Relaxed structures from a DFT study of one Rh atom on free-standing monolayer 1H-MoS2 with a 21.8° tilt boundary of pentagons and heptagons, with S-S bonds

They can include metastable forms and reference structures, such as a clean host or a free molecule. Learned potentials proposed many of the starting structures, and made any amorphous part.

A slab (Mo40RhS80, net moment 1 μB), relaxed in r2SCAN+rVV10:
121
Lattice="16.932 0 0 0 20.971 0 0 0 17" pbc="T T F"
S 5.463 9.032 6.715
S 13.922 9.033 6.708
S 5.464 11.938 6.714
S 13.922 11.937 6.707
S 6.631 1.049 6.84
S 10.256 4.993 6.843
S 4.808 6.043 6.838
S 13.267 6.047 6.837
S 7.918 7.165 6.826
S 16.391 7.173 6.822
S 2.369 8.183 6.757
S 10.819 8.189 6.757
S 8.402 10.485 6.816
S 16.871 10.485 6.805
S 2.369 12.787 6.756
S 10.819 12.782 6.756
S 7.917 13.806 6.825
S 16.391 13.797 6.821
S 4.808 14.927 6.837
S 13.267 14.924 6.836
S 10.256 15.977 6.841
S 6.631 19.922 6.84
S 3.731 0 6.901
S 4.176 3.04 6.878
S 12.672 3.034 6.887
S 7.266 4.004 6.864
S 15.736 4 6.908
S 1.81 4.976 6.863
S 1.81 15.994 6.862
S 7.265 16.967 6.862
S 15.736 16.971 6.906
S 4.176 17.931 6.877
S 12.672 17.937 6.886
S 12.201 0 6.952
S 15.103 1.045 6.96
S 9.703 1.76 6.958
S 9.703 19.212 6.958
S 15.103 19.926 6.959
S 1.198 1.755 7.091
S 1.198 19.216 7.091
Mo 14.551 7.405 8.347
Mo 0.611 8.684 8.329
Mo 9.066 8.675 8.337
Mo 3.755 9.328 8.321
Mo 12.213 9.328 8.317
Mo 6.492 10.485 8.324
Mo 14.957 10.485 8.314
Mo 3.755 11.643 8.32
Mo 12.213 11.643 8.316
Mo 0.611 12.287 8.328
Mo 9.066 12.295 8.336
Mo 14.551 13.565 8.346
Mo 10.87 3.302 8.446
Mo 5.435 4.373 8.425
Mo 13.893 4.402 8.443
Mo 0.032 5.446 8.399
Mo 8.479 5.42 8.392
Mo 2.981 6.42 8.381
Mo 11.431 6.42 8.371
Mo 6.087 7.398 8.354
Mo 6.087 13.573 8.352
Mo 2.981 14.551 8.379
Mo 11.431 14.55 8.369
Mo 0.032 15.525 8.397
Mo 8.479 15.551 8.39
Mo 5.435 16.597 8.424
Mo 13.893 16.569 8.442
Mo 10.87 17.668 8.445
Mo 10.443 0 8.499
Mo 4.815 1.417 8.489
Mo 13.259 1.43 8.544
Mo 7.906 2.31 8.455
Mo 2.421 3.305 8.484
Mo 2.421 17.665 8.483
Mo 7.906 18.66 8.454
Mo 13.259 19.54 8.543
Mo 4.815 19.553 8.489
Mo 2.096 0 8.576
Mo 16.327 2.412 8.612
Mo 16.327 18.558 8.61
S 8.391 10.486 9.844
S 16.859 10.486 9.834
Rh 16.69 -0.001 9.887
S 4.814 6.111 9.931
S 13.254 6.139 9.93
S 7.915 7.215 9.891
S 16.387 7.246 9.886
S 2.364 8.248 9.921
S 10.822 8.243 9.92
S 5.451 9.061 9.945
S 13.914 9.066 9.937
S 5.451 11.91 9.944
S 13.914 11.905 9.937
S 2.364 12.723 9.92
S 10.822 12.728 9.919
S 16.387 13.725 9.885
S 7.915 13.756 9.89
S 13.254 14.832 9.928
S 4.813 14.859 9.93
S 9.693 1.81 9.979
S 7.276 4.061 9.981
S 15.731 4.216 10.032
S 1.804 5.086 9.98
S 10.247 5.068 9.96
S 1.804 15.884 9.979
S 10.247 15.903 9.958
S 15.731 16.755 10.031
S 7.276 16.91 9.98
S 9.693 19.16 9.979
S 3.814 -0.001 10.132
S 12.174 -0.001 10.105
S 6.67 1.056 10.095
S 1.251 1.851 10.14
S 4.222 3.103 10.057
S 12.624 3.142 10.064
S 12.624 17.828 10.063
S 4.222 17.867 10.056
S 1.251 19.119 10.139
S 6.67 19.914 10.095
S 14.983 1.395 10.293
S 14.983 19.575 10.292

A slab (Mo40RhS80, net moment 3 μB), relaxed in r2SCAN+rVV10:
121
Lattice="16.932 0 0 0 20.971 0 0 0 17" pbc="T T F"
S 5.463 9.035 6.715
S 13.92 9.036 6.707
S 5.462 11.94 6.72
S 13.919 11.939 6.712
S 6.631 1.046 6.84
S 10.255 4.994 6.839
S 4.808 6.044 6.835
S 13.266 6.048 6.833
S 7.916 7.166 6.824
S 16.39 7.175 6.819
S 2.368 8.184 6.756
S 10.818 8.191 6.757
S 8.4 10.487 6.819
S 16.87 10.487 6.808
S 2.368 12.789 6.762
S 10.818 12.783 6.763
S 7.915 13.806 6.833
S 16.389 13.798 6.828
S 4.807 14.927 6.845
S 13.265 14.923 6.843
S 10.253 15.977 6.85
S 6.63 19.92 6.843
S 4.176 3.039 6.874
S 12.67 3.033 6.883
S 7.265 4.003 6.86
S 15.735 3.999 6.903
S 1.81 4.976 6.858
S 1.809 15.993 6.868
S 7.263 16.966 6.87
S 15.733 16.969 6.911
S 4.175 17.928 6.882
S 12.669 17.935 6.891
S 3.731 20.968 6.901
S 12.199 -0.002 6.952
S 15.102 1.044 6.957
S 9.702 1.758 6.957
S 9.701 19.21 6.963
S 15.101 19.924 6.959
S 1.198 1.753 7.088
S 1.198 19.213 7.093
Mo 14.549 7.406 8.344
Mo 0.61 8.684 8.327
Mo 9.064 8.675 8.337
Mo 3.754 9.327 8.321
Mo 12.212 9.328 8.318
Mo 6.491 10.485 8.327
Mo 14.956 10.485 8.316
Mo 3.753 11.643 8.325
Mo 12.211 11.643 8.322
Mo 0.61 12.287 8.333
Mo 9.065 12.295 8.343
Mo 10.87 3.302 8.442
Mo 5.434 4.373 8.421
Mo 13.892 4.402 8.438
Mo 0.031 5.446 8.394
Mo 8.478 5.42 8.388
Mo 2.98 6.42 8.377
Mo 11.429 6.42 8.367
Mo 6.085 7.398 8.351
Mo 6.085 13.572 8.36
Mo 14.549 13.565 8.353
Mo 2.979 14.551 8.387
Mo 11.429 14.551 8.377
Mo 0.03 15.524 8.404
Mo 8.478 15.551 8.399
Mo 5.433 16.597 8.431
Mo 13.891 16.569 8.448
Mo 10.442 0.001 8.5
Mo 4.814 1.417 8.488
Mo 13.258 1.431 8.541
Mo 7.905 2.31 8.453
Mo 2.42 3.305 8.48
Mo 2.42 17.665 8.489
Mo 10.869 17.669 8.451
Mo 7.904 18.66 8.46
Mo 13.257 19.54 8.546
Mo 4.813 19.553 8.492
Mo 2.094 0 8.575
Mo 16.326 2.412 8.608
Mo 16.325 18.558 8.613
S 8.39 10.483 9.847
S 16.858 10.483 9.836
Rh 16.689 0.002 9.886
S 4.812 6.11 9.927
S 13.253 6.138 9.926
S 7.913 7.213 9.889
S 16.386 7.245 9.883
S 2.362 8.246 9.919
S 10.821 8.242 9.919
S 5.449 9.058 9.945
S 13.913 9.064 9.937
S 5.449 11.908 9.949
S 13.913 11.903 9.942
S 2.362 12.722 9.927
S 10.821 12.726 9.925
S 16.385 13.724 9.892
S 7.913 13.755 9.898
S 13.252 14.832 9.936
S 4.812 14.859 9.937
S 9.692 1.812 9.978
S 7.275 4.061 9.978
S 15.73 4.217 10.027
S 1.802 5.086 9.975
S 10.246 5.068 9.956
S 1.802 15.885 9.986
S 10.246 15.904 9.966
S 15.73 16.756 10.037
S 7.274 16.91 9.988
S 9.691 19.163 9.983
S 3.812 0.002 10.132
S 12.175 0.002 10.106
S 6.669 1.058 10.094
S 1.249 1.853 10.137
S 4.221 3.104 10.053
S 12.624 3.143 10.061
S 12.623 17.831 10.069
S 4.22 17.869 10.062
S 1.248 19.12 10.141
S 6.668 19.916 10.098
S 14.983 1.398 10.29
S 14.983 19.578 10.293

A slab (Mo40RhS80, net moment 1 μB), relaxed in r2SCAN+rVV10:
121
Lattice="16.932 0 0 0 20.971 0 0 0 17" pbc="T T F"
S 3.645 0.002 6.927
S 12.345 0.002 6.945
S 6.615 1.048 6.879
S 15.144 1.455 6.866
S 4.197 3.078 6.909
S 12.648 3.153 6.926
S 7.275 4.015 6.946
S 15.734 4.309 6.941
S 10.241 5.041 6.948
S 1.815 5.097 6.944
S 13.229 6.161 6.945
S 2.37 8.245 6.912
S 10.789 8.234 6.91
S 5.458 9.045 6.886
S 13.882 9.071 6.88
S 5.458 11.922 6.882
S 13.882 11.896 6.876
S 2.369 12.723 6.906
S 10.789 12.735 6.904
S 16.378 13.66 6.949
S 13.228 14.81 6.936
S 4.822 14.891 6.948
S 1.815 15.874 6.935
S 10.24 15.931 6.939
S 15.733 16.663 6.932
S 7.274 16.956 6.937
S 12.647 17.821 6.919
S 4.196 17.894 6.901
S 15.143 19.52 6.862
S 6.614 19.923 6.874
S 9.728 1.758 6.997
S 1.222 1.888 7.007
S 4.823 6.078 6.957
S 7.907 7.184 6.965
S 16.378 7.309 6.957
S 8.383 10.483 6.979
S 16.839 10.483 6.971
S 7.906 13.785 6.957
S 1.221 19.086 7.002
S 9.725 19.219 6.993
Mo 1.887 0 8.5
Mo 10.549 0.002 8.5
Rh 15.746 0 8.5
Mo 4.771 1.417 8.502
Mo 13.372 1.541 8.502
Mo 7.913 2.29 8.502
Mo 16.356 2.617 8.503
Mo 10.865 3.312 8.503
Mo 2.43 3.359 8.503
Mo 5.441 4.369 8.504
Mo 13.873 4.512 8.504
Mo 8.469 5.418 8.503
Mo 0.045 5.595 8.504
Mo 2.997 6.459 8.503
Mo 11.405 6.459 8.503
Mo 6.09 7.403 8.502
Mo 14.532 7.463 8.502
Mo 0.61 8.733 8.501
Mo 9.048 8.676 8.501
Mo 3.749 9.338 8.5
Mo 12.175 9.34 8.5
Mo 6.491 10.485 8.498
Mo 14.932 10.485 8.498
Mo 3.748 11.632 8.496
Mo 12.174 11.631 8.496
Mo 0.61 12.237 8.496
Mo 9.047 12.294 8.496
Mo 14.531 13.508 8.495
Mo 6.089 13.567 8.495
Mo 2.996 14.511 8.495
Mo 11.404 14.512 8.494
Mo 0.044 15.376 8.495
Mo 8.468 15.553 8.494
Mo 13.871 16.459 8.495
Mo 5.44 16.601 8.494
Mo 2.429 17.612 8.495
Mo 10.864 17.661 8.495
Mo 16.355 18.354 8.496
Mo 7.91 18.678 8.496
Mo 13.371 19.43 8.498
Mo 4.77 19.553 8.497
S 9.728 1.755 10.007
S 1.222 1.885 9.997
S 4.823 6.08 10.05
S 7.907 7.186 10.04
S 16.378 7.311 10.049
S 8.383 10.487 10.018
S 16.838 10.487 10.027
S 16.377 13.662 10.041
S 7.906 13.786 10.032
S 4.822 14.891 10.041
S 10.239 15.93 10.05
S 1.221 19.083 9.992
S 9.725 19.216 10.002
S 12.345 -0.002 10.055
S 6.617 1.045 10.124
S 15.144 1.452 10.138
S 4.198 3.076 10.097
S 12.649 3.151 10.08
S 7.276 4.014 10.06
S 15.734 4.309 10.067
S 10.241 5.041 10.059
S 1.816 5.097 10.063
S 13.229 6.162 10.062
S 2.37 8.248 10.091
S 10.79 8.236 10.093
S 5.458 9.049 10.115
S 13.882 9.075 10.121
S 5.458 11.925 10.111
S 13.881 11.9 10.117
S 2.369 12.725 10.085
S 10.789 12.737 10.087
S 13.228 14.81 10.053
S 1.814 15.873 10.054
S 15.733 16.661 10.058
S 7.274 16.954 10.053
S 12.647 17.818 10.073
S 4.196 17.892 10.089
S 15.143 19.515 10.134
S 6.613 19.92 10.121
S 3.645 20.969 10.072
